Relaxed structures from a DFT study of these cases:
- a Si dangling bond (backed by three N) with Sb in place of the Si near the interface of SiO2 on Si3N4
- a Si dangling bond (backed by three N) near the interface of SiO2 on Si3N4

They can include metastable forms and reference structures, such as a clean host or a free molecule. Learned potentials proposed many of the starting structures, and made any amorphous part.

A periodic cell (H10N81O75SbSi96, charge -1, net moment 1 μB), relaxed in r2SCAN:
263
Lattice="11.3 0 0 0 11.3 0 0.0291 0.0511 25.4063" pbc="T T T"
O 6.315 10.139 0.132
Si 6.881 8.618 0.245
N 1.806 6.47 0.337
Si 3.226 9.728 0.306
O 10.519 10.585 0.31
O 9.005 5.908 0.364
N 10.728 7.86 0.421
Si 9.646 2.252 0.676
O 5.001 5.923 0.788
N 4.198 8.364 0.815
O 11.101 2.942 0.923
N 1.685 9.266 0.87
Si 1.169 2.007 1.042
Si 6.136 4.802 1.083
N 3.792 11.144 1.081
N 8.321 3.102 1.279
Si 3.491 3.825 1.31
Si 5.524 10.912 1.276
Si 10.02 6.615 1.412
N 6.281 1.043 1.6
O 2.577 2.526 1.646
N 5.101 3.512 1.713
N 9.274 0.864 1.806
N 6.641 7.959 1.829
Si 10.635 11.123 1.877
N 11.216 5.501 1.993
Si 1.539 6.126 1.959
Si 7.789 1.598 2.063
N 0.697 0.872 2.2
N 2.726 4.951 2.323
N 7.123 5.282 2.427
Si 5.045 8.413 2.38
Si 1.322 9.185 2.573
Si 5.532 2.156 2.717
Si 8.055 3.893 2.798
N 10.997 9.763 2.839
N 5.227 10.055 2.792
N 9.165 7.106 2.901
Si 3.776 11.018 2.883
Si 7.409 6.923 2.961
H 10.284 9.051 2.96
N 1.496 7.534 3.069
N 7.089 2.548 3.397
Si 10.997 4.608 3.452
H 3.629 6.9 3.486
N 2.41 10.17 3.504
N 4.327 1.26 3.625
N 0.897 3.412 3.729
N 9.507 3.841 3.73
N 4.423 7.485 3.696
Si 0.729 1.679 3.826
Si 2.405 4.228 3.843
H 9.747 1.864 4.096
N 10.48 1.252 4.419
Si 9.675 6.714 4.545
N 11.181 5.989 4.633
N 6.84 7.371 4.587
N 2.441 5.653 4.724
Si 1.367 6.906 4.724
N 1.984 1.125 4.893
N 3.462 3.508 4.977
Si 3.549 1.845 5.116
N 8.457 5.546 5.115
Si 1.921 10.696 5.099
H 7.402 2.476 5.207
Si 5.259 7.201 5.176
Si 9.047 4.009 5.46
N 0.352 10.374 5.64
Si 10.303 0.28 5.76
N 8.067 2.709 5.95
Si 7.802 6.833 5.935
N 9.279 7.77 5.852
Si 3.331 4.964 5.959
N 4.887 5.652 6.029
N 1.878 7.677 6.208
N 3.095 10.128 6.249
N 8.927 10.666 6.254
H 10.891 4.97 6.367
H 5.57 10.659 6.428
N 10.208 4.274 6.642
N 5.086 8.267 6.57
N 4.198 1.517 6.687
Si 3.372 8.505 6.811
Si 9.311 9.079 6.9
Si 4.308 11.116 6.999
N 10.772 0.822 7.268
N 2.292 5.12 7.359
N 7.018 6.547 7.41
Si 0.392 10.626 7.354
Si 5.809 5.251 7.453
Si 7.498 2.479 7.557
N 6.082 3.526 7.655
Si 1.843 6.747 7.732
Si 8.019 10.927 7.749
N 7.724 9.169 7.771
N 6.815 0.868 7.917
Si 6.349 8.132 7.885
N 10.786 9.273 7.922
Si 4.708 2.517 8.114
N 1.634 0.186 8.171
Si 10.267 3.755 8.236
N 0.597 3.105 8.278
N 3.181 7.643 8.32
Si 0.483 1.443 8.453
N 8.959 2.664 8.467
Si 1.971 4.008 8.628
N 4.249 10.841 8.722
N 3.294 3.054 8.892
N 4.912 5.509 8.868
N 0.581 6.912 8.904
N 8.891 11.231 9.207
Si 5.744 0.35 9.288
Si 0.281 8.584 9.266
Si 4.299 6.979 9.458
N 5.62 8.101 9.494
Si 2.613 10.954 9.458
H 5.28 4.941 9.624
N 10.198 4.85 9.567
N 5.127 1.833 9.742
Si 9.285 1.543 9.77
N 1.736 9.506 9.873
N 11.04 1.229 9.996
N 1.727 4.806 10.143
Si 0.251 5.699 10.186
H 9.591 4.444 10.28
N 6.534 10.536 10.259
Si 3.583 2.271 10.439
Si 8.281 10.35 10.506
N 2.419 0.976 10.688
N 10.902 8.705 10.82
Si 5.805 9.128 10.866
N 3.841 6.495 11.05
N 8.493 2.094 11.086
Si 0.604 0.856 11.399
Si 2.907 5.015 11.358
Sb 9.454 7.453 11.519
Si 1.143 9.196 11.461
N 3.674 3.482 11.72
N 11.162 6.179 11.795
N 4.403 9.197 11.92
O 6.949 8.787 12.041
N 8.666 10.83 12.144
Si 3.706 7.648 12.327
N 0.925 10.656 12.282
Si 8.996 1.268 12.398
N 1.987 8.002 12.412
N 10.773 1.556 12.619
O 2.207 5.417 12.782
O 5.588 4.81 12.934
Si 1.083 6.599 12.91
Si 7.394 10.077 13.008
N 6.012 11.137 13.034
Si 4.52 3.595 13.26
Si 4.561 10.28 13.322
N 9.563 8.222 13.384
H 10.159 9.04 13.431
O 5.42 2.333 13.635
O 3.215 11.157 13.552
O 8.036 1.553 13.733
N 4.613 7.09 13.77
Si 1.655 10.745 13.812
Si 5.983 6.026 13.928
Si 6.474 1.195 13.979
O 7.413 6.857 13.961
Si 0.091 1.87 14.132
O 1.197 3.049 14.165
O 0.794 6.861 14.51
O 3.581 3.797 14.624
Si 8.369 8.073 14.574
O 0.875 0.545 14.676
O 1.498 9.415 14.686
N 7.541 9.581 14.672
N 4.808 9.58 14.913
O 10.262 2.236 15.216
O 6.176 5.2 15.328
Si 4.474 7.953 15.259
Si 2.223 3.309 15.396
Si 1.489 8.002 15.445
O 6.286 0.599 15.502
Si 6.23 10.26 15.645
O 3.011 7.63 15.853
O 9.042 7.872 16.036
O 2.42 1.901 16.244
O 1.465 4.369 16.432
O 5.591 7.435 16.354
Si 6.301 6.007 16.718
Si 10.22 2.026 16.802
O 10.454 5.831 16.813
O 0.778 8.238 16.878
O 8.732 1.551 17.158
Si 9.263 6.833 17.248
O 0.068 1.011 17.294
O 6.133 9.992 17.258
Si 1.675 0.92 17.353
Si 0.16 4.694 17.38
O 7.791 6.131 17.356
O 1.944 10.593 17.462
O 10.515 3.405 17.567
O 5.447 5.153 17.754
Si 1.196 9.267 18.071
O 4.68 2.8 18.355
Si 7.963 1.802 18.544
O 7.271 3.269 18.588
Si 5.821 10.789 18.634
O 6.819 0.725 18.741
O 2.251 1.583 18.726
Si 5.791 3.924 18.725
O 9.654 7.513 18.687
O 11.078 9.723 18.725
O 4.362 0.17 18.779
O 0.571 5.138 18.872
Si 3.816 1.66 19.117
O 2.079 8.422 19.177
Si 9.976 8.862 19.544
O 9.048 1.508 19.704
O 8.561 9.601 19.781
O 6.028 9.852 19.951
O 5.721 4.622 20.179
O 3.83 6.584 20.192
Si 0.724 4.995 20.471
Si 2.495 7.491 20.457
O 3.923 2.142 20.657
O 1.828 3.83 20.695
O 1.307 6.458 20.915
Si 7.37 9.857 20.864
O 10.616 8.762 21.047
Si 4.826 5.63 21.071
Si 8.967 1.003 21.238
O 10.646 4.562 21.273
Si 3.12 3.268 21.489
O 7.666 11.339 21.507
O 10.241 0.079 21.61
O 2.875 8.471 21.705
O 8.953 2.423 22.026
O 3.965 4.573 21.96
O 5.789 6.548 21.967
O 7.277 8.719 22.017
Si 10.841 9.972 22.134
Si 10.041 3.563 22.444
O 1.119 10.278 22.378
O 2.654 2.471 22.791
Si 6.812 7.406 22.872
O 11.282 2.684 22.971
Si 2.189 9.211 22.959
O 8.093 6.484 23.268
O 10.126 9.461 23.488
Si 1.4 2.936 23.666
O 9.342 4.336 23.69
O 1.444 4.618 23.742
O 1.278 8.145 23.782
O 3.681 6.549 23.996
O 3.23 9.821 24.056
Si 8.336 5.367 24.435
N 6.116 7.782 24.392
Si 2.543 5.502 24.568
H 9.549 1.823 24.709
O 1.502 1.867 24.882
O 6.924 4.767 25.012
Si 4.706 7.166 25.132
Si 9.97 9.264 25.081
O 3.364 4.235 25.166
O 8.452 8.878 25.349
Si 1.083 7.988 25.377

A periodic cell (H10N81O75SbSi96, charge -3, net moment 1 μB), relaxed in r2SCAN:
263
Lattice="11.3 0 0 0 11.3 0 0.0291 0.0511 25.4063" pbc="T T T"
O 6.33 10.095 0.123
Si 6.899 8.577 0.247
N 1.813 6.434 0.342
Si 3.243 9.681 0.317
O 10.543 10.546 0.305
O 9.016 5.894 0.363
N 10.739 7.823 0.418
Si 9.666 2.212 0.68
O 5.027 5.878 0.776
N 4.218 8.316 0.807
O 11.125 2.904 0.899
N 1.706 9.219 0.885
Si 1.192 1.969 1.039
Si 6.159 4.759 1.092
N 3.813 11.094 1.08
N 8.348 3.069 1.283
Si 3.506 3.798 1.329
Si 5.546 10.868 1.277
Si 10.035 6.582 1.43
N 6.306 1.002 1.584
O 2.599 2.49 1.632
N 5.121 3.469 1.702
N 9.293 0.821 1.791
N 6.666 7.906 1.816
Si 10.662 11.085 1.881
N 11.227 5.463 1.996
Si 1.551 6.09 1.973
Si 7.809 1.562 2.062
N 0.719 0.834 2.187
N 2.741 4.931 2.327
N 7.147 5.245 2.43
Si 5.069 8.355 2.38
Si 1.351 9.126 2.602
Si 5.546 2.108 2.716
Si 8.077 3.856 2.811
N 11.023 9.718 2.833
N 5.256 9.996 2.779
N 9.188 7.083 2.906
Si 3.802 10.954 2.89
Si 7.433 6.889 2.982
H 10.302 9.025 3.002
N 1.533 7.474 3.087
N 7.107 2.505 3.387
Si 11.021 4.581 3.477
H 3.679 6.808 3.481
N 2.435 10.121 3.514
N 4.368 1.174 3.604
N 0.924 3.387 3.722
N 9.522 3.821 3.744
N 4.445 7.432 3.684
Si 0.752 1.657 3.826
Si 2.452 4.205 3.863
H 9.786 1.894 4.126
N 10.493 1.225 4.395
N 11.21 5.96 4.634
Si 9.709 6.7 4.566
N 6.857 7.372 4.58
N 3.585 3.442 4.833
N 2.496 5.562 4.819
Si 1.436 6.824 4.768
N 2.011 1.095 4.86
Si 3.585 1.802 5.076
N 8.472 5.548 5.11
Si 1.937 10.674 5.112
H 7.411 2.455 5.227
Si 5.271 7.167 5.186
Si 9.049 4.006 5.482
N 0.362 10.383 5.638
Si 10.309 0.283 5.766
Si 7.817 6.84 5.94
N 9.302 7.773 5.85
N 8.085 2.694 5.955
N 4.938 5.638 6.003
Si 3.436 4.767 6.085
N 1.886 7.68 6.2
N 3.104 10.125 6.264
N 8.937 10.669 6.263
H 10.9 4.959 6.409
H 5.568 10.641 6.458
N 5.095 8.258 6.56
N 4.2 1.508 6.655
N 10.198 4.276 6.663
Si 3.381 8.492 6.811
Si 9.33 9.086 6.908
Si 4.314 11.127 7.024
N 10.784 0.838 7.26
N 2.231 5.134 7.385
Si 5.823 5.245 7.444
N 7.037 6.561 7.413
Si 0.405 10.644 7.358
Si 7.502 2.474 7.576
N 6.142 3.548 7.672
Si 1.829 6.747 7.741
N 7.74 9.168 7.773
Si 8.033 10.93 7.781
N 6.832 0.865 7.911
Si 6.357 8.138 7.889
N 10.806 9.289 7.916
Si 4.605 2.685 7.997
N 1.632 0.206 8.189
N 0.562 3.118 8.306
Si 10.246 3.768 8.272
N 3.182 7.645 8.314
Si 0.472 1.461 8.469
N 8.964 2.65 8.475
Si 1.917 4.047 8.666
N 4.249 10.872 8.74
N 3.213 3.058 8.921
N 4.937 5.529 8.871
N 0.577 6.94 8.909
N 8.895 11.223 9.241
Si 5.746 0.418 9.289
Si 0.317 8.603 9.263
Si 4.296 6.989 9.456
N 5.61 8.127 9.497
Si 2.62 10.976 9.478
N 10.17 4.888 9.56
H 5.302 4.955 9.625
N 5.108 1.906 9.693
Si 9.266 1.543 9.789
N 1.771 9.52 9.89
N 11.027 1.231 10.008
N 1.675 4.831 10.175
Si 0.194 5.753 10.244
H 9.491 4.585 10.255
N 6.525 10.574 10.263
Si 3.579 2.291 10.426
Si 8.304 10.277 10.53
N 2.418 0.984 10.716
N 10.919 8.74 10.788
Si 5.753 9.191 10.857
N 3.812 6.525 11.045
N 8.479 2.147 11.088
Sb 9.14 7.815 11.216
Si 0.593 0.871 11.404
Si 2.858 5.044 11.373
Si 1.122 9.209 11.464
N 3.641 3.506 11.728
N 11.152 6.203 11.813
N 4.342 9.246 11.913
O 6.824 8.821 12.103
N 8.607 10.904 12.169
Si 3.659 7.681 12.317
N 0.889 10.673 12.295
Si 8.946 1.311 12.402
N 1.963 8.044 12.456
N 10.744 1.58 12.625
O 2.235 5.476 12.826
O 5.566 4.834 12.929
Si 1.03 6.613 12.889
Si 7.362 10.113 13.021
N 5.971 11.174 13.066
Si 4.487 3.626 13.247
N 9.388 8.358 13.197
H 10.002 9.163 13.247
Si 4.518 10.31 13.32
O 3.174 11.182 13.587
O 5.378 2.369 13.668
O 7.993 1.624 13.751
N 4.593 7.126 13.763
Si 1.612 10.763 13.818
Si 5.95 6.057 13.911
Si 6.439 1.234 13.995
O 7.375 6.875 13.978
Si 0.065 1.896 14.124
O 1.174 3.075 14.176
O 0.74 6.888 14.513
Si 8.348 8.112 14.49
O 3.563 3.832 14.637
O 0.848 0.579 14.689
O 1.44 9.46 14.733
N 7.504 9.608 14.696
N 4.766 9.611 14.926
O 10.249 2.269 15.231
Si 4.44 7.979 15.246
O 6.124 5.228 15.322
Si 2.212 3.328 15.387
Si 1.45 8.017 15.427
O 6.258 0.631 15.527
Si 6.197 10.286 15.638
O 2.976 7.652 15.84
O 9.12 7.874 15.914
O 2.425 1.917 16.238
O 5.535 7.462 16.372
O 1.455 4.365 16.456
Si 6.283 6.05 16.691
Si 10.22 2.035 16.806
O 10.443 5.825 16.808
O 0.77 8.239 16.893
O 8.742 1.532 17.176
Si 9.272 6.877 17.164
Si 1.681 0.932 17.334
O 0.073 1.026 17.304
O 7.787 6.209 17.293
O 6.123 10.008 17.263
Si 0.144 4.696 17.382
O 1.953 10.605 17.469
O 10.499 3.408 17.595
O 5.491 5.178 17.77
Si 1.204 9.275 18.064
O 4.702 2.81 18.34
Si 7.974 1.794 18.556
O 7.294 3.269 18.599
O 9.647 7.564 18.615
Si 5.823 10.793 18.636
O 2.262 1.598 18.712
Si 5.815 3.931 18.716
O 11.097 9.751 18.738
O 4.367 0.179 18.789
O 6.821 0.73 18.773
O 0.551 5.149 18.878
Si 3.825 1.675 19.099
O 2.084 8.43 19.184
Si 9.978 8.876 19.515
O 9.056 1.495 19.72
O 8.564 9.615 19.775
O 6.029 9.854 19.958
O 5.727 4.607 20.182
O 3.834 6.575 20.181
Si 0.723 4.992 20.469
Si 2.5 7.486 20.451
O 3.933 2.157 20.64
O 1.829 3.828 20.686
O 1.314 6.452 20.916
Si 7.375 9.847 20.865
O 10.602 8.741 21.027
Si 4.831 5.623 21.062
Si 8.978 0.984 21.25
O 10.653 4.55 21.282
Si 3.122 3.267 21.479
O 7.674 11.323 21.525
O 10.249 0.053 21.618
O 2.89 8.447 21.711
O 8.969 2.404 22.04
O 3.965 4.572 21.953
O 5.799 6.54 21.952
O 7.293 8.695 22.006
Si 10.845 9.936 22.129
O 1.125 10.237 22.367
Si 10.06 3.544 22.454
O 2.665 2.455 22.774
Si 6.828 7.381 22.869
O 11.305 2.661 22.963
Si 2.196 9.178 22.968
O 8.103 6.447 23.256
O 10.141 9.421 23.483
Si 1.42 2.911 23.67
O 9.367 4.319 23.697
O 1.462 4.591 23.74
O 1.287 8.114 23.79
O 3.694 6.511 23.997
O 3.235 9.792 24.06
Si 8.352 5.343 24.443
N 6.132 7.747 24.384
Si 2.556 5.47 24.584
H 9.56 1.796 24.707
O 1.527 1.831 24.871
O 6.945 4.73 25.011
Si 4.726 7.124 25.131
Si 9.988 9.227 25.084
O 3.372 4.202 25.176
O 8.464 8.847 25.324
Si 1.096 7.953 25.39

A periodic cell (H10N81O75SbSi96, charge -2), relaxed in r2SCAN:
263
Lattice="11.3 0 0 0 11.3 0 0.0291 0.0511 25.4063" pbc="T T T"
O 6.326 10.128 0.135
N 1.816 6.46 0.342
Si 6.891 8.607 0.251
Si 3.235 9.717 0.31
O 10.528 10.573 0.308
O 9.012 5.906 0.366
N 10.737 7.848 0.422
Si 9.655 2.241 0.678
O 5.012 5.913 0.79
N 4.209 8.355 0.819
O 11.112 2.93 0.917
N 1.695 9.256 0.872
Si 1.179 1.994 1.044
Si 6.145 4.793 1.089
N 3.803 11.133 1.082
N 8.333 3.094 1.28
Si 3.5 3.812 1.311
Si 5.535 10.902 1.28
Si 10.029 6.605 1.421
N 6.291 1.034 1.596
O 2.59 2.51 1.639
N 5.111 3.501 1.712
N 9.281 0.851 1.801
N 6.653 7.947 1.832
Si 10.645 11.112 1.878
N 11.225 5.488 1.995
Si 1.548 6.114 1.965
Si 7.799 1.59 2.064
N 0.706 0.859 2.199
N 2.731 4.934 2.321
N 7.134 5.271 2.43
Si 5.058 8.402 2.389
Si 1.335 9.174 2.58
Si 5.541 2.144 2.719
Si 8.067 3.884 2.803
N 11.008 9.75 2.835
N 5.24 10.046 2.793
N 9.177 7.096 2.906
Si 3.787 11.008 2.89
Si 7.421 6.912 2.973
H 10.294 9.044 2.978
N 1.508 7.522 3.068
N 7.098 2.538 3.393
Si 11.007 4.598 3.461
H 3.638 6.895 3.497
N 2.423 10.159 3.506
N 4.34 1.249 3.626
N 0.907 3.399 3.727
N 9.516 3.832 3.733
N 4.439 7.473 3.701
Si 0.739 1.665 3.835
Si 2.416 4.214 3.847
H 9.76 1.864 4.115
N 10.487 1.232 4.417
N 11.195 5.979 4.631
Si 9.688 6.704 4.558
N 6.853 7.361 4.59
N 2.458 5.641 4.718
Si 1.384 6.894 4.731
N 2.001 1.114 4.889
N 3.478 3.497 4.972
Si 3.564 1.835 5.127
N 8.469 5.539 5.12
Si 1.936 10.686 5.11
H 7.393 2.477 5.216
Si 5.273 7.19 5.189
Si 9.054 3.998 5.47
N 0.367 10.368 5.637
Si 10.312 0.269 5.771
Si 7.815 6.827 5.945
N 9.291 7.764 5.854
N 8.067 2.702 5.95
Si 3.344 4.954 5.964
N 4.902 5.64 6.032
N 1.897 7.667 6.2
N 3.113 10.121 6.251
N 8.938 10.657 6.269
H 10.903 4.949 6.384
H 5.585 10.652 6.43
N 10.223 4.246 6.64
N 5.104 8.261 6.57
N 4.215 1.508 6.69
Si 3.387 8.495 6.814
Si 9.331 9.072 6.912
Si 4.328 11.108 7.014
N 10.791 0.814 7.268
N 2.305 5.104 7.351
N 7.027 6.538 7.415
Si 0.407 10.619 7.359
Si 5.819 5.239 7.466
Si 7.51 2.462 7.567
N 6.094 3.514 7.662
Si 1.853 6.731 7.735
N 7.741 9.151 7.776
Si 8.039 10.913 7.786
N 6.828 0.854 7.929
Si 6.362 8.125 7.904
N 10.812 9.26 7.913
Si 4.721 2.506 8.131
N 1.647 0.177 8.179
Si 10.28 3.736 8.248
N 0.614 3.091 8.269
N 3.199 7.626 8.308
Si 0.494 1.434 8.465
N 8.974 2.635 8.458
Si 1.977 4.004 8.639
N 4.266 10.839 8.731
N 3.305 3.048 8.892
N 4.923 5.504 8.877
N 0.595 6.899 8.884
N 8.903 11.204 9.24
Si 5.769 0.338 9.316
Si 0.329 8.568 9.256
N 10.209 4.838 9.547
Si 4.303 6.974 9.467
N 5.622 8.097 9.505
Si 2.628 10.947 9.472
H 5.274 4.927 9.634
Si 9.275 1.526 9.782
N 5.134 1.824 9.755
N 1.784 9.49 9.879
N 11.038 1.226 9.998
N 1.726 4.805 10.134
H 9.529 4.535 10.24
Si 0.227 5.709 10.228
N 6.557 10.513 10.267
Si 3.584 2.27 10.446
Si 8.34 10.239 10.537
N 2.422 0.976 10.692
N 10.938 8.698 10.78
Si 5.776 9.144 10.881
N 3.828 6.508 11.049
N 8.485 2.129 11.076
Sb 9.162 7.773 11.232
Si 0.584 0.855 11.406
Si 2.882 5.027 11.367
Si 1.136 9.184 11.459
N 3.66 3.488 11.721
N 11.183 6.164 11.792
N 4.359 9.221 11.914
O 6.851 8.787 12.115
N 8.624 10.883 12.166
Si 3.673 7.661 12.329
N 0.902 10.655 12.278
Si 8.951 1.296 12.396
N 1.975 8.019 12.445
N 10.749 1.567 12.618
O 2.248 5.446 12.814
O 5.569 4.817 12.935
Si 1.046 6.588 12.885
Si 7.379 10.094 13.027
N 5.986 11.153 13.053
N 9.407 8.326 13.204
Si 4.496 3.608 13.259
H 10.026 9.127 13.258
Si 4.533 10.293 13.322
O 3.184 11.164 13.564
O 7.998 1.61 13.738
O 5.381 2.343 13.655
N 4.601 7.108 13.767
Si 1.624 10.747 13.809
Si 5.958 6.037 13.923
Si 6.447 1.213 13.989
O 7.384 6.854 13.982
Si 0.07 1.882 14.123
O 1.176 3.063 14.172
O 0.755 6.869 14.503
Si 8.358 8.089 14.499
O 3.565 3.811 14.634
O 0.856 0.562 14.672
O 1.452 9.438 14.712
N 7.516 9.59 14.698
N 4.777 9.597 14.922
O 10.249 2.247 15.223
O 6.125 5.212 15.332
Si 4.447 7.966 15.251
Si 2.211 3.315 15.39
Si 1.457 8.002 15.425
O 6.267 0.613 15.517
Si 6.207 10.27 15.644
O 2.982 7.638 15.838
O 9.128 7.863 15.921
O 2.421 1.903 16.236
O 5.548 7.453 16.367
O 1.461 4.36 16.451
Si 6.289 6.039 16.701
Si 10.219 2.026 16.803
O 10.452 5.821 16.81
O 0.771 8.236 16.884
O 8.737 1.538 17.172
Si 9.278 6.867 17.174
Si 1.678 0.924 17.341
O 0.071 1.013 17.296
O 7.794 6.197 17.296
O 6.12 10.002 17.266
Si 0.151 4.689 17.382
O 1.954 10.598 17.465
O 10.508 3.4 17.584
O 5.487 5.181 17.781
Si 1.202 9.27 18.061
O 4.694 2.815 18.352
Si 7.97 1.798 18.553
O 7.288 3.271 18.602
O 9.649 7.557 18.623
Si 5.819 10.795 18.637
O 2.256 1.597 18.715
Si 5.81 3.934 18.728
O 11.094 9.744 18.732
O 4.364 0.183 18.789
O 6.82 0.729 18.764
O 0.557 5.142 18.878
Si 3.819 1.676 19.107
O 2.083 8.426 19.178
Si 9.976 8.876 19.518
O 9.053 1.503 19.716
O 8.562 9.614 19.778
O 6.025 9.857 19.959
O 5.726 4.612 20.194
O 3.834 6.58 20.19
Si 0.72 4.997 20.471
Si 2.498 7.49 20.451
O 3.923 2.156 20.65
O 1.822 3.831 20.699
O 1.311 6.458 20.916
Si 7.371 9.856 20.863
O 10.604 8.753 21.031
Si 4.828 5.628 21.072
Si 8.972 0.995 21.247
O 10.646 4.562 21.283
Si 3.118 3.272 21.486
O 7.67 11.333 21.521
O 10.244 0.069 21.621
O 2.885 8.46 21.708
O 8.96 2.415 22.038
O 3.96 4.579 21.963
O 5.791 6.547 21.97
O 7.284 8.712 22.013
Si 10.841 9.952 22.127
O 1.12 10.256 22.372
Si 10.047 3.558 22.451
O 2.659 2.468 22.787
Si 6.818 7.401 22.873
O 11.29 2.68 22.974
Si 2.195 9.197 22.961
O 8.097 6.475 23.268
O 10.136 9.439 23.486
Si 1.409 2.93 23.669
O 9.35 4.331 23.697
O 1.452 4.611 23.749
O 1.287 8.131 23.787
O 3.691 6.541 24.001
O 3.234 9.812 24.058
Si 8.343 5.362 24.44
N 6.126 7.774 24.395
Si 2.554 5.494 24.575
H 9.557 1.815 24.709
O 1.512 1.856 24.881
O 6.932 4.759 25.015
Si 4.717 7.158 25.138
Si 9.981 9.251 25.082
O 3.377 4.225 25.165
O 8.461 8.869 25.346
Si 1.093 7.978 25.384
